Relaxed point defects in Sm2Zr2O7 (Fd-3m)

Each is one defect in a periodic cell, named by the atoms that it adds and removes. Nearby atoms may have rearranged, and its site needn't be the most stable one. Unless it was free, the lattice is the bulk crystal's, which may come from another functional.

Zr in place of one O atom (O55Sm16Zr17, charge +4), loosely relaxed in r2SCAN:
88
Lattice="0 10.6195 0 -10.6195 0 0 0 0 10.6195" pbc="T T T"
Zr -2.708 2.632 0.023
Sm -2.66 8.034 0.012
O -1.346 3.99 0.869
O -6.507 9.687 1.221
O -3.85 9.996 1.241
O -9.227 1.342 1.311
O -1.569 1.362 1.294
O -3.964 3.754 1.301
O -9.351 4.411 1.275
O -0.953 6.61 1.321
O -3.999 6.702 1.339
O -7.054 6.667 1.371
O -9.217 8.795 1.417
O -6.712 3.881 1.585
O -1.236 9.264 1.665
Zr -2.333 0.038 2.618
Sm -10.593 2.731 2.582
Zr -5.26 2.898 2.598
Zr -8.021 5.244 2.599
Sm -2.58 5.329 2.571
Zr -10.615 7.866 2.648
Zr -5.255 10.557 2.719
Sm -5.443 7.527 2.832
Sm -8.328 10.496 2.777
O -3.85 1.415 3.277
O -6.506 1.435 3.588
O -9.271 6.596 3.609
O -8.837 3.871 3.888
O -1.317 3.996 3.94
O -3.705 9.415 3.862
O -1.237 0.991 4.011
O -4.337 3.954 4.049
O -6.627 5.964 3.959
O -1.373 7.052 3.962
O -9.832 9.225 4.049
O -6.609 9.273 3.997
O -4.034 6.645 4.445
O -9.218 1.237 4.476
Sm -2.66 2.641 5.243
Zr -7.997 2.663 5.319
Sm -0.095 5.326 5.322
Sm -8.095 7.931 5.343
Zr -2.69 8.005 5.269
Zr -10.616 0.006 5.408
Zr -5.294 5.266 5.398
Sm -5.446 10.437 5.744
O -6.631 3.936 6.226
O -1.374 9.312 6.221
O -7.056 1.279 6.602
O -4.001 1.311 6.569
O -9.291 3.529 6.571
O -9.35 6.631 6.641
O -6.294 6.66 6.612
O -1.796 6.673 6.6
O -4.035 8.826 6.628
O -0.954 1.332 6.664
O -3.992 4.363 6.69
O -9.273 9.661 6.678
O -1.326 4.023 6.978
O -6.631 9.311 7.304
Sm -2.583 0.082 7.945
Sm -5.263 2.727 7.943
Zr -0.06 2.705 7.944
Sm -7.962 5.333 7.935
Sm -0.099 7.948 7.945
Zr -8.022 0.053 8.028
Zr -2.645 5.31 7.964
Zr -5.296 7.875 8.006
O -9.352 1.38 8.862
O -3.992 6.585 8.91
O -6.633 4.036 9.235
O -9.708 4.057 9.217
O -1.348 1.785 9.285
O -3.54 3.977 9.297
O -1.327 6.295 9.251
O -6.631 7.046 9.336
O -4.341 9.225 9.32
O -1.316 9.335 9.277
O -6.714 1.064 9.391
O -8.836 9.386 9.405
O -3.964 1.354 9.523
O -9.293 6.704 9.742
Zr -5.261 0.056 10.378
Sm -10.592 0.074 10.542
Sm -8.102 2.78 10.493
Sm -5.264 5.331 10.543
Zr -0.058 5.331 10.569
Zr -7.997 7.953 10.609

Zr in place of one O atom (O55Sm16Zr17, charge +6), loosely relaxed in r2SCAN:
88
Lattice="0 10.6195 0 -10.6195 0 0 0 0 10.6195" pbc="T T T"
Zr -0.092 5.29 0.006
Sm -2.64 8.01 0.039
Zr -2.841 2.583 0.236
O -1.403 3.964 0.925
O -6.63 9.857 0.992
O -4.013 9.771 1.104
O -1.474 1.342 1.298
O -9.197 1.385 1.347
O -9.378 4.366 1.319
O -4.024 3.978 1.371
O -0.917 6.587 1.385
O -7.076 6.709 1.397
O -3.997 6.745 1.387
O -9.284 8.891 1.375
O -6.754 3.808 1.468
O -1.339 9.226 1.764
O -4.093 1.515 2.026
Zr -2.429 0.067 2.513
Zr -5.372 10.513 2.499
Sm -10.601 2.737 2.615
Zr -8.014 5.194 2.551
Sm -2.547 5.358 2.647
Zr -5.292 3.135 2.701
Zr -10.598 7.87 2.655
Sm -8.39 10.545 2.792
Sm -5.425 7.406 2.888
O -6.379 1.455 3.465
O -6.212 5.275 3.593
O -9.089 6.689 3.588
O -3.946 9.842 3.8
O -6.626 9.273 3.86
O -8.878 3.973 3.97
O -1.278 3.998 4.01
O -1.271 7.036 4.039
O -9.877 9.269 4.038
O -1.476 0.921 4.072
O -4.148 3.751 4.2
O -9.329 1.325 4.418
O -3.965 6.597 4.438
Sm -8.211 8.024 5.298
Zr -0.058 0.028 5.397
Zr -8.054 2.704 5.373
Zr -5.225 5.192 5.422
Sm -10.616 5.28 5.358
Zr -2.575 7.884 5.412
Sm -2.509 2.72 5.488
Sm -5.393 10.474 5.715
O -6.626 3.936 6.255
O -1.367 9.31 6.304
O -6.323 6.746 6.419
O -4.182 8.689 6.398
O -7.141 1.203 6.498
O -3.977 1.288 6.613
O -9.294 3.555 6.641
O -9.168 9.715 6.602
O -0.863 1.347 6.724
O -1.815 6.632 6.702
O -9.343 6.681 6.653
O -3.969 4.356 6.756
O -1.304 4.028 7.05
Sm -7.961 5.347 7.936
Zr -5.262 7.817 7.936
Sm -2.496 0.118 8.048
Sm -5.261 2.717 8.036
O -6.263 9.642 7.975
Zr -8.028 0.116 8.054
Zr -0.077 2.706 8.075
Zr -2.655 5.243 8.104
Sm -0.034 7.945 8.071
O -9.37 1.361 8.944
O -4.055 6.522 8.91
O -4.027 9.128 9.115
O -6.634 4.089 9.22
O -1.439 1.864 9.341
O -9.691 4.078 9.255
O -1.35 6.28 9.325
O -6.669 7.097 9.28
O -8.889 9.33 9.312
O -6.704 1.197 9.391
O -3.586 3.895 9.376
O -1.242 9.351 9.355
O -4.023 1.25 9.633
O -9.327 6.695 9.806
Zr -5.307 10.398 9.991
Sm -8.102 2.789 10.477
Sm -10.527 0.05 10.608
Sm -5.315 5.366 10.569
Zr -8.027 7.972 10.594

Zr in place of one O atom (O55Sm16Zr17, charge -2), loosely relaxed in r2SCAN:
88
Lattice="0 10.6195 0 -10.6195 0 0 0 0 10.6195" pbc="T T T"
Zr -2.924 2.54 0.024
Zr -10.525 5.573 0.012
Sm -7.539 2.482 0.126
Zr -7.921 7.791 0.123
Sm -10.456 10.184 0.145
Zr -5.146 10.567 0.132
O -1.231 3.901 0.83
O -6.526 9.179 0.906
O -3.967 3.772 1.345
O -6.712 6.551 1.347
O -3.936 6.583 1.286
O -1.127 6.64 1.335
O -3.888 9.361 1.344
O -3.814 1.234 1.367
O -9.209 6.452 1.362
O -6.348 1.155 1.463
O -9.118 8.988 1.463
O -6.641 3.851 1.779
O -1.176 9.314 1.818
Zr -7.935 5.318 2.627
Sm -2.647 5.317 2.644
Sm -5.226 7.886 2.63
Zr -2.659 10.591 2.63
Zr -5.141 2.471 2.662
Zr -10.44 7.788 2.66
Sm -7.856 10.513 2.746
Sm -10.486 2.524 2.994
O -1.233 0.869 3.902
O -3.916 1.25 3.854
O -8.816 3.884 3.901
O -1.309 3.971 3.934
O -9.212 6.568 3.853
O -4.381 3.901 3.991
O -6.604 6.133 3.963
O -1.247 7.03 3.99
O -6.562 9.223 4.01
O -3.48 9.264 3.968
O -6.535 1.677 4.057
O -9.641 9.187 4.059
O -9.16 1.197 4.24
O -3.923 6.582 4.388
Sm -2.678 2.646 5.295
Zr -5.295 5.246 5.292
Sm -10.611 5.336 5.308
Zr -2.586 7.958 5.299
Zr -10.467 0.004 5.421
Zr -7.969 2.509 5.426
Sm -7.967 7.943 5.358
Sm -5.275 10.615 5.365
O -6.599 3.93 6.227
O -1.27 9.257 6.228
O -3.961 1.327 6.645
O -1.105 1.263 6.565
O -9.226 3.767 6.584
O -9.284 6.626 6.642
O -6.214 6.608 6.64
O -3.952 8.865 6.64
O -6.851 1.302 6.717
O -3.953 4.379 6.656
O -1.708 6.605 6.651
O -9.264 9.512 6.716
O -1.312 3.954 6.828
O -6.651 9.305 7.116
Zr -10.564 2.593 7.633
Sm -5.276 2.661 7.907
Sm -7.899 5.348 7.898
Sm -0.006 7.93 7.91
Sm -2.656 10.61 7.927
Zr -8.042 0.08 7.984
Zr -2.557 5.214 7.989
Zr -5.323 7.986 7.979
O -3.94 6.595 8.808
O -1.436 2.086 9.116
O -10.198 4.086 9.121
O -9.373 1.437 9.23
O -6.657 3.955 9.28
O -3.611 3.969 9.301
O -1.319 6.3 9.294
O -6.595 7.01 9.319
O -4.361 9.252 9.321
O -1.303 9.308 9.291
O -6.622 0.811 9.391
O -9.23 6.644 9.442
O -8.783 9.279 9.396
O -4.008 1.27 9.451
Zr -10.575 2.581 10.599
Sm -5.257 5.317 10.589
Sm -2.693 7.894 10.551

Zr in place of one O atom (O55Sm16Zr17, charge -4), loosely relaxed in r2SCAN:
88
Lattice="0 10.6195 0 -10.6195 0 0 0 0 10.6195" pbc="T T T"
Sm -7.515 2.479 0.147
Zr -7.901 7.776 0.103
Sm -10.445 10.165 0.15
Zr -5.124 10.554 0.104
O -1.229 3.885 0.767
O -6.533 9.188 0.888
O -3.963 3.787 1.336
O -3.938 6.592 1.302
O -1.132 6.619 1.333
O -3.773 1.25 1.36
O -9.214 6.422 1.358
O -6.711 6.558 1.357
O -3.901 9.366 1.355
O -6.317 1.151 1.474
O -9.114 8.967 1.477
O -6.632 3.853 1.795
O -1.197 9.286 1.797
Sm -5.227 7.883 2.638
Zr -5.115 2.501 2.678
Zr -7.906 5.334 2.66
Sm -2.663 5.32 2.653
Zr -10.467 7.767 2.677
Sm -7.854 10.508 2.739
Zr -2.68 10.562 2.659
Sm -10.468 2.503 3.004
O -1.219 0.829 3.884
O -3.91 1.249 3.857
O -8.79 3.873 3.884
O -1.296 3.951 3.916
O -9.211 6.567 3.856
O -4.36 3.929 4.001
O -6.587 6.159 3.992
O -1.273 7.011 4
O -6.576 9.232 4.011
O -3.502 9.243 3.991
O -6.527 1.706 4.055
O -9.678 9.181 4.056
O -3.928 6.584 4.217
O -9.151 1.186 4.26
Sm -2.693 2.656 5.309
Sm -0.001 5.35 5.308
Sm -5.277 -0.001 5.379
Zr -7.939 2.536 5.43
Zr -5.194 5.37 5.413
Zr -2.716 7.849 5.415
Sm -7.963 7.932 5.379
Zr -10.5 10.593 5.43
O -6.591 3.95 6.251
O -1.296 9.247 6.251
O -1.119 1.279 6.546
O -9.244 3.776 6.545
O -3.966 1.326 6.646
O -3.964 4.193 6.64
O -9.29 6.622 6.645
O -6.39 6.605 6.648
O -1.536 6.619 6.639
O -3.95 9.045 6.649
O -6.846 1.293 6.711
O -9.259 9.502 6.712
O -1.334 3.991 6.821
O -6.627 9.281 7.109
Zr -10.603 2.64 7.616
Zr -2.733 5.387 7.842
Sm -5.277 2.657 7.91
Sm -7.952 5.317 7.918
Zr -5.212 7.867 7.871
Sm -0.004 7.931 7.909
Sm -2.659 10.611 7.92
Zr -8.012 0.048 7.977
O -3.959 6.613 9.029
O -1.434 2.124 9.099
O -10.093 4.085 9.101
O -9.37 1.401 9.251
O -6.663 3.95 9.299
O -3.65 3.991 9.269
O -1.335 6.304 9.267
O -6.59 6.996 9.306
O -4.345 9.245 9.306
O -1.296 9.316 9.299
O -6.618 0.808 9.394
O -4.004 1.277 9.444
O -9.243 6.657 9.443
O -8.769 9.272 9.396
Zr -10.533 2.56 10.583
Zr -2.918 2.585 10.602
Sm -5.25 5.331 10.59
Zr -10.551 5.569 10.601
Sm -2.679 7.902 10.588

Zr in place of one O atom (O55Sm16Zr17, charge +3, atomic moments summing to 0.5 μB), relaxed in r2SCAN:
88
Lattice="0 10.6195 0 -10.6195 0 0 0 0 10.6195" pbc="T T T"
O -1.336 4.001 0.848
O -6.557 9.712 1.223
O -3.896 9.953 1.214
O -9.225 1.337 1.317
O -1.575 1.375 1.294
O -3.959 3.687 1.322
O -9.347 4.415 1.272
O -0.941 6.606 1.324
O -3.971 6.671 1.336
O -7.006 6.683 1.357
O -9.163 8.747 1.448
O -6.668 3.895 1.559
O -1.222 9.273 1.659
Sm -2.543 5.308 2.53
Zr -2.319 0.043 2.603
Sm -10.56 2.744 2.591
Zr -8.01 5.261 2.582
Zr -10.595 7.86 2.645
Zr -5.259 2.936 2.671
Zr -5.262 10.509 2.68
Sm -5.419 7.487 2.838
Sm -8.361 10.475 2.786
O -3.879 1.411 3.087
O -6.468 1.383 3.574
O -9.339 6.501 3.598
O -8.617 3.73 3.781
O -6.582 9.26 3.932
O -3.756 9.453 3.85
O -1.254 0.972 4.014
O -1.274 4.017 3.957
O -6.642 5.983 3.981
O -1.409 7.103 3.964
O -4.354 3.968 4.074
O -9.819 9.196 4.076
O -9.215 1.202 4.508
O -4.057 6.652 4.476
Zr -2.74 8.025 5.313
Zr -8.003 2.631 5.369
Sm -2.585 2.711 5.359
Sm -0.195 5.454 5.38
Sm -8.047 7.953 5.391
Zr -5.325 5.31 5.469
Zr -10.609 10.596 5.451
Sm -5.443 10.475 5.682
O -6.637 3.926 6.239
O -1.416 9.331 6.222
O -3.98 1.333 6.545
O -9.333 3.548 6.522
O -0.952 1.361 6.649
O -1.865 6.67 6.588
O -4.095 8.88 6.631
O -7.002 1.271 6.669
O -3.991 4.36 6.699
O -6.313 6.647 6.661
O -9.354 6.655 6.651
O -9.316 9.664 6.741
O -1.346 4.039 7.024
O -6.762 9.213 6.97
Sm -2.619 0.034 7.931
Zr -0.024 2.691 7.936
Sm -7.952 5.35 7.949
Sm -5.288 2.693 7.954
Zr -2.7 5.368 7.999
Sm -10.578 8.017 8.069
Zr -5.442 8.027 8.132
Zr -7.894 10.55 8.15
O -9.312 1.367 8.837
O -4.039 6.633 8.911
O -6.639 4.01 9.229
O -9.696 4.056 9.212
O -4.14 9.254 9.238
O -1.334 1.789 9.281
O -3.551 3.997 9.319
O -1.335 6.315 9.265
O -6.674 6.871 9.32
O -1.318 9.354 9.287
O -6.697 1.151 9.432
O -9.032 9.353 9.399
O -3.996 1.335 9.548
O -9.27 6.736 9.737
Zr -5.329 10.518 10.278
Sm -0.006 0.13 10.507
Sm -8.104 2.782 10.477
Sm -5.288 5.314 10.537
Zr -0.01 5.373 10.548
Zr -2.704 2.63 10.611
Sm -2.63 8.005 10.606
Zr -7.855 8.077 10.568

Zr in place of one O atom (O55Sm16Zr17, charge +1, atomic moments summing to 0.8 μB), loosely relaxed in r2SCAN:
88
Lattice="0 10.6195 0 -10.6195 0 0 0 0 10.6195" pbc="T T T"
Sm -2.632 8.038 0.011
O -1.329 3.991 0.848
O -6.617 9.613 1.192
O -3.853 9.895 1.228
O -9.233 1.34 1.318
O -1.599 1.375 1.305
O -3.95 3.708 1.328
O -9.337 4.438 1.273
O -0.953 6.602 1.321
O -6.97 6.671 1.346
O -3.96 6.676 1.322
O -9.179 8.723 1.455
O -6.676 3.897 1.557
O -1.206 9.282 1.672
Sm -2.567 5.295 2.532
Zr -2.351 0.028 2.629
Sm -10.558 2.754 2.586
Zr -5.28 2.88 2.633
Zr -7.987 5.279 2.59
Zr -10.607 7.848 2.648
Zr -5.301 10.595 2.629
Sm -5.393 7.608 2.806
Sm -8.368 10.444 2.8
O -3.832 1.416 3.316
O -9.361 6.478 3.582
O -6.553 1.483 3.743
O -8.618 3.743 3.772
O -6.662 9.27 3.947
O -3.673 9.402 3.871
O -1.22 0.964 4.003
O -1.281 4.008 3.952
O -6.686 6.107 4.014
O -1.411 7.079 3.969
O -4.357 3.963 4.065
O -9.826 9.175 4.088
O -4.062 6.654 4.443
O -9.234 1.195 4.5
Sm -2.643 2.635 5.248
Zr -7.94 2.578 5.302
Zr -2.757 8.038 5.29
Zr -5.323 5.305 5.426
Sm -0.223 5.437 5.393
Sm -7.991 7.91 5.364
Zr -10.606 10.585 5.464
Sm -5.434 10.503 5.596
O -6.641 3.929 6.21
O -1.411 9.313 6.221
O -9.316 3.486 6.501
O -3.978 1.34 6.552
O -9.36 6.641 6.647
O -1.883 6.653 6.579
O -4.088 8.892 6.637
O -6.99 1.273 6.691
O -0.97 1.342 6.65
O -4.007 4.377 6.695
O -6.29 6.628 6.675
O -9.322 9.685 6.768
O -6.762 9.203 6.943
O -1.334 4.045 7.041
Sm -2.64 0.019 7.924
Sm -5.285 2.689 7.943
Zr -0.008 2.688 7.902
Sm -7.944 5.349 7.942
Zr -2.705 5.366 7.99
Sm -10.548 8.016 8.091
Zr -5.436 8.054 8.129
Zr -7.864 10.545 8.15
O -9.306 1.361 8.847
O -4.048 6.63 8.905
O -6.634 4.021 9.225
O -9.691 4.054 9.204
O -1.327 1.796 9.288
O -3.561 3.994 9.318
O -1.329 6.312 9.256
O -6.679 6.892 9.317
O -4.136 9.246 9.268
O -1.308 9.358 9.281
O -6.692 1.177 9.43
O -9.024 9.358 9.414
O -3.983 1.329 9.509
O -9.273 6.734 9.74
Zr -5.326 10.557 10.322
Sm -0.018 0.156 10.497
Sm -8.088 2.776 10.481
Sm -5.289 5.333 10.545
Zr -0.002 5.377 10.539
Zr -2.721 2.622 10.613
Zr -7.81 8.124 10.589

Zr in place of one O atom (O55Sm16Zr17, charge +5, atomic moments summing to 0.6 μB), loosely relaxed in r2SCAN:
88
Lattice="0 10.6195 0 -10.6195 0 0 0 0 10.6195" pbc="T T T"
Sm -10.532 0.034 0.003
Zr -0.068 5.303 0.002
Zr -7.976 8.005 0.004
Sm -2.653 8.032 0.025
Zr -2.821 2.581 0.251
O -1.393 3.965 0.93
O -6.64 9.613 0.964
O -3.973 9.804 1.06
O -1.447 1.324 1.298
O -9.175 1.37 1.344
O -9.375 4.357 1.322
O -4.025 3.997 1.362
O -0.921 6.588 1.38
O -7.07 6.684 1.392
O -3.993 6.768 1.386
O -9.304 8.892 1.37
O -6.746 3.814 1.473
O -1.342 9.228 1.762
O -3.969 1.57 2.14
Zr -5.39 10.54 2.421
Zr -2.469 0.064 2.532
Sm -10.6 2.717 2.608
Zr -8.015 5.195 2.556
Sm -2.549 5.362 2.636
Zr -10.613 7.882 2.647
Zr -5.276 3.112 2.688
Sm -8.384 10.523 2.811
Sm -5.426 7.445 2.887
O -6.391 1.455 3.472
O -6.232 5.312 3.612
O -9.102 6.684 3.59
O -3.951 9.781 3.78
O -6.672 9.256 3.891
O -8.881 3.969 3.97
O -1.28 3.994 3.996
O -1.276 7.035 4.035
O -9.885 9.265 4.044
O -1.48 0.931 4.082
O -4.168 3.757 4.204
O -9.332 1.321 4.417
O -3.967 6.597 4.43
Sm -8.227 8.022 5.304
Zr -0.071 0.029 5.394
Zr -8.051 2.701 5.369
Zr -5.234 5.199 5.422
Sm -0.009 5.274 5.35
Zr -2.584 7.892 5.402
Sm -2.516 2.728 5.479
Sm -5.383 10.474 5.672
O -6.625 3.93 6.257
O -1.387 9.323 6.297
O -6.332 6.746 6.429
O -4.19 8.685 6.389
O -7.147 1.194 6.482
O -3.976 1.295 6.603
O -9.294 3.544 6.639
O -9.194 9.703 6.615
O -0.865 1.351 6.727
O -1.825 6.638 6.693
O -9.36 6.665 6.658
O -3.972 4.365 6.759
O -1.301 4.032 7.051
Sm -7.961 5.36 7.946
Zr -5.263 7.836 7.94
O -6.293 9.625 7.932
Zr -8.03 0.108 8.046
Sm -5.247 2.716 8.043
Sm -2.516 0.127 8.056
Zr -0.072 2.706 8.078
Zr -2.655 5.25 8.106
Sm -0.001 7.957 8.09
O -9.374 1.356 8.945
O -4.046 6.539 8.92
O -4.035 9.151 9.107
O -6.625 4.092 9.222
O -1.438 1.874 9.341
O -9.677 4.078 9.253
O -1.335 6.281 9.317
O -6.67 7.084 9.276
O -8.884 9.325 9.314
O -1.241 9.357 9.343
O -6.718 1.201 9.38
O -3.571 3.907 9.381
O -4.018 1.286 9.632
O -9.317 6.699 9.827
Zr -5.312 10.424 10.041
Sm -8.086 2.778 10.486
Sm -5.314 5.378 10.58

Zr in place of one O atom (O55Sm16Zr17, charge -1, atomic moments summing to 0.5 μB), loosely relaxed in r2SCAN:
88
Lattice="0 10.6195 0 -10.6195 0 0 0 0 10.6195" pbc="T T T"
Zr -2.937 2.565 0.029
Zr -10.559 5.598 0.002
Sm -7.516 2.474 0.099
Zr -7.922 7.785 0.125
Sm -10.457 10.159 0.126
Zr -5.142 10.571 0.132
O -1.22 3.919 0.773
O -6.534 9.186 0.907
O -3.974 3.782 1.346
O -6.714 6.556 1.347
O -3.94 6.588 1.297
O -1.135 6.65 1.333
O -3.896 9.365 1.346
O -3.796 1.24 1.371
O -9.213 6.411 1.364
O -6.343 1.164 1.454
O -9.129 8.974 1.453
O -6.662 3.854 1.773
O -1.189 9.319 1.806
Sm -5.235 7.897 2.628
Zr -2.67 10.58 2.644
Zr -5.14 2.475 2.666
Zr -7.914 5.328 2.653
Sm -2.671 5.338 2.676
Zr -10.443 7.784 2.665
Sm -7.855 10.507 2.744
Sm -10.507 2.515 3.004
O -1.239 0.864 3.903
O -3.918 1.259 3.86
O -8.827 3.885 3.884
O -1.313 3.969 3.942
O -9.218 6.572 3.86
O -6.539 1.679 4.048
O -4.384 3.911 3.988
O -6.606 6.153 3.968
O -1.256 7.031 3.988
O -9.644 9.191 4.048
O -6.574 9.233 4.008
O -3.497 9.268 3.97
O -9.163 1.197 4.233
O -3.926 6.586 4.391
Sm -2.682 2.644 5.306
Sm -10.611 5.339 5.313
Zr -5.298 5.251 5.296
Zr -2.591 7.964 5.299
Zr -7.961 2.51 5.411
Sm -7.965 7.944 5.362
Zr -10.47 10.616 5.412
Sm -5.279 10.616 5.366
O -6.607 3.937 6.221
O -1.277 9.266 6.225
O -3.957 1.321 6.649
O -1.094 1.273 6.568
O -9.233 3.759 6.574
O -3.953 4.374 6.647
O -9.282 6.621 6.646
O -6.209 6.611 6.642
O -1.71 6.607 6.642
O -3.953 8.862 6.644
O -6.853 1.307 6.709
O -9.264 9.514 6.707
O -1.297 3.947 6.9
O -6.649 9.307 7.111
Zr -10.527 2.567 7.607
Sm -5.273 2.659 7.9
Sm -7.895 5.351 7.904
Sm -10.618 7.939 7.901
Sm -2.672 10.587 7.929
Zr -8.033 0.072 7.977
Zr -2.587 5.242 7.97
Zr -5.329 7.991 7.982
O -3.949 6.602 8.824
O -9.36 1.423 9.211
O -1.395 1.975 9.182
O -10.039 4.052 9.196
O -6.645 3.957 9.283
O -3.597 3.968 9.295
O -1.317 6.292 9.284
O -6.606 7.006 9.314
O -4.355 9.264 9.316
O -1.304 9.297 9.293
O -6.62 0.805 9.387
O -9.25 6.66 9.446
O -8.782 9.279 9.389
O -4.012 1.291 9.457
Zr -10.58 2.569 10.55
Sm -5.256 5.329 10.59
Sm -2.699 7.904 10.568

Zr in place of one O atom (O55Sm16Zr17, charge -3, atomic moments summing to 0.9 μB), loosely relaxed in r2SCAN:
88
Lattice="0 10.6195 0 -10.6195 0 0 0 0 10.6195" pbc="T T T"
Zr -2.879 2.567 0.047
Zr -10.54 5.535 0.038
Sm -7.592 2.473 0.11
Zr -10.564 2.593 0.092
Zr -7.935 7.79 0.114
Sm -10.445 10.244 0.106
Zr -5.142 10.584 0.121
O -1.37 4.025 0.759
O -6.526 9.179 0.896
O -4.017 3.782 1.343
O -6.722 6.547 1.342
O -3.938 6.589 1.285
O -1.135 6.678 1.336
O -3.887 9.371 1.341
O -3.808 1.249 1.361
O -9.22 6.459 1.358
O -9.123 9.007 1.443
O -6.358 1.158 1.45
O -6.671 3.846 1.783
O -1.181 9.338 1.796
Zr -7.962 5.305 2.618
Sm -2.633 5.298 2.602
Zr -10.448 7.807 2.645
Sm -5.233 7.891 2.621
Zr -2.648 10.613 2.62
Zr -5.153 2.478 2.651
Sm -7.885 10.537 2.716
Sm -10.461 2.495 3.029
O -9.227 6.572 3.849
O -1.235 0.852 3.928
O -3.916 1.263 3.851
O -8.813 3.89 3.93
O -1.31 3.966 3.937
O -4.389 3.904 3.986
O -6.615 6.127 3.959
O -1.249 7.043 3.983
O -9.643 9.196 4.049
O -6.573 9.234 3.994
O -3.477 9.271 3.961
O -6.539 1.679 4.054
O -9.154 1.191 4.275
O -3.933 6.591 4.391
Sm -2.68 2.653 5.305
Zr -5.299 5.249 5.285
Sm -10.618 5.332 5.312
Sm -7.957 7.933 5.35
Zr -2.588 7.962 5.292
Zr -7.956 2.509 5.442
Zr -10.469 10.611 5.439
Sm -5.267 10.608 5.36
O -6.596 3.929 6.233
O -1.268 9.253 6.235
O -3.955 1.323 6.644
O -1.092 1.272 6.572
O -9.232 3.751 6.587
O -3.948 4.375 6.641
O -9.282 6.616 6.636
O -6.215 6.608 6.635
O -1.713 6.598 6.635
O -3.955 8.859 6.631
O -6.839 1.295 6.717
O -9.253 9.496 6.709
O -1.298 3.942 6.888
O -6.642 9.301 7.098
Zr -10.53 2.56 7.69
Sm -5.261 2.652 7.926
Sm -7.926 5.321 7.918
Sm -10.61 7.914 7.926
Sm -2.635 0.014 7.95
Zr -8.049 0.086 7.983
Zr -2.564 5.221 7.988
Zr -5.327 7.99 7.975
O -3.945 6.6 8.811
O -9.348 1.396 9.204
O -1.395 1.987 9.157
O -10.062 4.041 9.158
O -6.652 3.957 9.282
O -3.608 3.966 9.286
O -1.313 6.284 9.279
O -6.599 7.016 9.315
O -4.363 9.258 9.316
O -1.305 9.296 9.282
O -6.606 0.806 9.378
O -3.993 1.278 9.45
O -9.232 6.624 9.442
O -8.782 9.252 9.368
Sm -5.259 5.321 10.585
Sm -2.683 7.902 10.557

Zr in place of one O atom (O55Sm16Zr17, charge -5, atomic moments summing to 0.9 μB), loosely relaxed in r2SCAN:
88
Lattice="0 10.6195 0 -10.6195 0 0 0 0 10.6195" pbc="T T T"
Zr -2.885 2.598 0.009
Zr -10.564 5.538 0.007
Sm -7.58 2.469 0.12
Zr -10.55 2.581 0.081
Zr -7.914 7.78 0.092
Sm -10.433 10.235 0.118
Zr -5.127 10.567 0.093
O -1.369 4.023 0.712
O -6.532 9.186 0.878
O -4.012 3.789 1.335
O -3.938 6.592 1.293
O -1.137 6.668 1.334
O -3.899 9.371 1.35
O -3.783 1.256 1.354
O -9.221 6.431 1.354
O -6.718 6.554 1.351
O -6.338 1.156 1.457
O -9.122 8.988 1.456
O -6.663 3.85 1.793
O -1.194 9.321 1.792
Sm -2.644 5.299 2.609
Sm -5.229 7.884 2.628
Zr -2.672 10.582 2.649
Zr -5.133 2.505 2.667
Zr -7.927 5.327 2.65
Zr -10.472 7.786 2.666
Sm -7.882 10.536 2.712
Sm -10.443 2.479 3.039
O -1.228 0.824 3.919
O -3.914 1.257 3.853
O -8.786 3.883 3.919
O -1.294 3.947 3.922
O -9.219 6.572 3.853
O -4.367 3.924 3.996
O -6.591 6.155 3.986
O -1.268 7.018 3.996
O -6.586 9.241 3.993
O -3.498 9.247 3.985
O -6.535 1.702 4.052
O -9.674 9.189 4.051
O -3.926 6.582 4.203
O -9.146 1.181 4.296
Sm -2.684 2.652 5.315
Sm -10.618 5.339 5.314
Zr -7.927 2.538 5.448
Zr -5.19 5.37 5.401
Zr -2.715 7.844 5.403
Sm -7.954 7.928 5.374
Zr -10.502 10.582 5.448
Sm -5.272 10.61 5.374
O -6.584 3.946 6.251
O -1.29 9.238 6.253
O -3.96 1.322 6.642
O -1.106 1.279 6.563
O -9.244 3.761 6.563
O -3.958 4.19 6.63
O -9.285 6.616 6.64
O -6.388 6.598 6.643
O -1.534 6.611 6.628
O -3.943 9.042 6.644
O -6.834 1.287 6.712
O -9.251 9.49 6.711
O -1.318 3.973 6.875
O -6.618 9.275 7.087
Zr -10.563 2.598 7.676
Zr -2.726 5.38 7.848
Sm -5.26 2.651 7.923
Sm -7.962 5.304 7.933
Sm -10.615 7.913 7.922
Zr -5.215 7.87 7.861
Sm -2.648 10.618 7.934
Zr -8.028 0.065 7.977
O -3.962 6.614 9.024
O -1.394 2.027 9.145
O -9.995 4.047 9.147
O -9.351 1.385 9.205
O -6.66 3.949 9.294
O -3.64 3.987 9.257
O -1.333 6.297 9.255
O -6.594 7.001 9.3
O -4.349 9.248 9.301
O -1.295 9.312 9.294
O -6.603 0.804 9.378
O -3.99 1.28 9.44
O -9.246 6.643 9.439
O -8.766 9.257 9.377
Sm -5.254 5.327 10.585
Sm -2.675 7.906 10.583
